Relaxed structures: FeAuSb4

Films of FeAuSb4 with (110) faces were cut to different thicknesses. Each has the bulk's composition, and bare surfaces. Indices refer to the conventional cell of the ordered crystal (P2/m). The in-plane lattice was held at the bulk's, and all atoms relaxed.

The (110) surface of FeAuSb4 (P2/m), 6.3 Å film, relaxed in r2SCAN (VASP):
12
Lattice="6.5345 -0.0127 0 -0.0211 6.6543 0 0 0 17.5821" pbc="T T F"
Sb 5.584 6.119 6.657
Sb 4.204 3.008 7.086
Au 3.216 0.555 7.309
Fe 6.333 3.995 7.641
Sb 2.091 4.83 7.637
Sb 0.733 1.639 7.659
Sb 4.415 1.568 9.945
Fe 0.173 2.403 9.941
Sb 5.773 4.76 9.923
Au 3.29 5.843 10.273
Sb 2.302 3.39 10.496
Sb 0.922 0.279 10.925

The (110) surface of FeAuSb4 (P2/m), 6.3 Å film, relaxed in PBEsol (VASP):
12
Lattice="6.503 0.0002 0 -0.008 6.6003 0 0 0 17.5821" pbc="T T F"
Sb 5.576 6.087 6.683
Sb 4.202 3.025 7.105
Au 3.227 0.582 7.342
Sb 0.753 1.635 7.657
Fe 6.322 3.976 7.658
Sb 2.082 4.831 7.658
Sb 4.405 1.528 9.924
Fe 0.165 2.383 9.924
Sb 5.734 4.724 9.925
Au 3.26 5.777 10.24
Sb 2.285 3.335 10.478
Sb 0.911 0.273 10.899

The (110) surface of FeAuSb4 (P2/m), 9.4 Å film, relaxed in r2SCAN (VASP):
18
Lattice="6.5345 -0.0127 0 -0.0211 6.6543 0 0 0 20.7193" pbc="T T F"
Sb 5.671 5.737 6.768
Sb 4.259 2.617 6.873
Au 3.242 0.162 7.403
Fe 6.405 3.54 7.722
Sb 2.21 4.376 7.736
Sb 0.751 1.244 7.896
Sb 4.274 1.201 9.804
Sb 5.664 4.355 9.847
Fe 6.522 2.043 10.36
Au 3.245 5.377 10.36
Sb 2.236 2.898 10.916
Sb 0.826 6.399 10.872
Sb 5.759 2.855 12.824
Fe 0.106 0.559 12.997
Sb 4.279 6.377 12.983
Au 3.269 3.937 13.317
Sb 2.251 1.482 13.846
Sb 0.818 5.016 13.951

The (110) surface of FeAuSb4 (P2/m), 9.4 Å film, relaxed in PBEsol (VASP):
18
Lattice="6.503 0.0002 0 -0.008 6.6003 0 0 0 20.7193" pbc="T T F"
Sb 5.658 5.673 6.807
Sb 4.268 2.576 6.893
Au 3.235 0.141 7.438
Fe 6.389 3.492 7.753
Sb 2.206 4.313 7.772
Sb 0.764 1.206 7.935
Sb 4.271 1.199 9.808
Sb 5.639 4.334 9.852
Fe 6.495 2.039 10.36
Au 3.239 5.34 10.36
Sb 2.216 2.879 10.911
Sb 0.84 6.345 10.867
Sb 5.723 2.873 12.784
Sb 4.273 6.366 12.947
Fe 0.098 0.586 12.966
Au 3.252 3.938 13.282
Sb 2.219 1.503 13.826
Sb 0.821 5.006 13.912

The (110) surface of FeAuSb4 (P2/m), 12.5 Å film, relaxed in r2SCAN (VASP):
24
Lattice="6.5345 -0.0127 0 -0.0211 6.6543 0 0 0 23.8565" pbc="T T F"
Sb 4.226 2.702 6.813
Sb 5.657 5.785 6.788
Au 3.225 0.224 7.339
Fe 6.392 3.605 7.702
Sb 0.752 1.295 7.84
Sb 2.207 4.45 7.792
Sb 4.296 1.153 9.717
Sb 5.708 4.341 9.886
Fe 0.017 2.01 10.217
Au 3.21 5.34 10.409
Sb 2.265 2.815 10.849
Sb 0.763 6.394 11.156
Sb 5.731 2.06 12.7
Sb 4.228 5.64 13.007
Au 3.284 3.114 13.447
Fe 6.477 6.444 13.639
Sb 0.785 4.113 13.971
Sb 2.219 0.647 14.14
Sb 5.763 0.505 16.017
Sb 4.286 4.004 16.064
Fe 0.102 4.849 16.155
Au 3.29 1.576 16.518
Sb 2.268 5.752 17.044
Sb 0.837 2.67 17.069

The (110) surface of FeAuSb4 (P2/m), 12.5 Å film, relaxed in PBEsol (VASP):
24
Lattice="6.503 0.0002 0 -0.008 6.6003 0 0 0 23.8565" pbc="T T F"
Sb 4.221 2.622 6.865
Sb 5.623 5.682 6.859
Au 3.2 0.16 7.397
Fe 6.357 3.519 7.766
Sb 2.18 4.347 7.846
Sb 0.753 1.221 7.894
Sb 4.289 1.128 9.73
Sb 5.674 4.304 9.925
Fe 0.019 1.977 10.231
Au 3.191 5.294 10.429
Sb 2.247 2.778 10.858
Sb 0.774 6.335 11.175
Sb 5.705 2.064 12.682
Sb 4.232 5.62 12.999
Au 3.288 3.104 13.428
Fe 6.46 6.421 13.625
Sb 0.805 4.095 13.932
Sb 2.198 0.67 14.127
Sb 5.734 0.577 15.963
Sb 4.299 4.051 16.011
Fe 0.122 4.879 16.091
Au 3.287 1.638 16.46
Sb 0.856 2.717 16.998
Sb 2.258 5.776 16.992
